Relaxed structures: Fm-3m MgO(100) on Fm-3m CsF(100)

2 cells of MgO(100) on 1 of CsF(100), with [010] along [011]; the film is strained by +0.5% and +0.5% in the plane and −0.1% along its normal. The learned potential PET-MAD placed the film on the substrate, for up to three pairs of terminations. DFT then relaxed up to 6 Å on each side of the interface, with the rest of the substrate held and the rest of the film rigid, and the same atoms of each slab alone.

The interface (7 Cs, 7 F, 18 Mg and 18 O atoms), relaxed in r2SCAN+rVV10:
50
Lattice="4.2077 0 0 0 4.2077 0 0 0 51.2" pbc="T T F"
Cs 4.205 0.002 6.869
F 2.099 2.104 6.98
F 4.207 0.008 9.813
Cs 2.111 2.112 9.883
Cs 0 0 12.871
F 2.104 2.104 12.871
F 0 0 15.847
Cs 2.104 2.104 15.847
Cs 0 0 18.822
F 2.104 2.104 18.822
F 0.007 4.186 21.774
Cs 2.112 2.082 21.862
Cs 0.013 4.167 24.745
F 2.119 2.059 25.074
Mg 2.121 2.055 27.318
O 0.017 2.054 27.488
O 2.121 4.158 27.488
Mg 0.017 4.157 27.707
Mg 0.017 2.054 29.638
O 2.121 2.054 29.629
Mg 2.121 4.157 29.638
O 0.017 4.157 29.673
O 0.017 2.053 31.741
Mg 2.121 2.053 31.732
O 2.121 4.157 31.741
Mg 0.017 4.157 31.754
Mg 0.018 2.053 33.837
O 2.121 2.053 33.837
O 0.018 4.157 33.837
Mg 2.121 4.157 33.837
O 0.018 2.053 35.928
Mg 2.121 2.053 35.928
Mg 0.018 4.157 35.928
O 2.121 4.157 35.928
Mg 0.018 2.053 38.019
O 2.121 2.053 38.019
O 0.018 4.157 38.019
Mg 2.121 4.157 38.019
O 0.016 2.052 40.096
Mg 2.12 2.051 40.113
Mg 0.016 4.155 40.113
O 2.12 4.155 40.096
Mg 0.016 2.051 42.202
O 2.119 2.051 42.183
O 0.015 4.155 42.183
Mg 2.12 4.155 42.202
Mg 2.121 2.05 44.284
O 0.017 2.05 44.302
Mg 0.017 4.154 44.284
O 2.12 4.154 44.302

The strained slab of Fm-3m MgO(100) alone (18 Mg and 18 O atoms), relaxed in r2SCAN+rVV10:
36
Lattice="4.2077 0 0 0 4.2077 0 0 0 30.24" pbc="T T F"
O 0.024 2.058 6.724
O 2.128 4.162 6.724
Mg 2.128 2.058 6.766
Mg 0.024 4.162 6.766
Mg 0.024 2.058 8.838
O 2.128 2.058 8.845
O 0.024 4.162 8.845
Mg 2.128 4.162 8.838
O 0.024 2.058 10.935
Mg 2.128 2.058 10.937
Mg 0.024 4.162 10.937
O 2.128 4.162 10.935
Mg 0.024 2.058 13.029
O 2.128 2.058 13.029
O 0.024 4.162 13.029
Mg 2.128 4.162 13.029
O 0.024 2.058 15.12
Mg 2.128 2.058 15.12
Mg 0.024 4.162 15.12
O 2.128 4.162 15.12
Mg 0.024 2.058 17.211
O 2.128 2.058 17.211
O 0.024 4.162 17.211
Mg 2.128 4.162 17.211
O 0.023 2.057 19.287
Mg 2.127 2.057 19.304
Mg 0.023 4.161 19.304
O 2.127 4.161 19.287
Mg 0.023 2.056 21.393
O 2.126 2.056 21.375
O 0.022 4.16 21.375
Mg 2.127 4.16 21.393
O 0.023 2.055 23.493
Mg 2.127 2.055 23.475
Mg 0.024 4.159 23.475
O 2.127 4.159 23.493
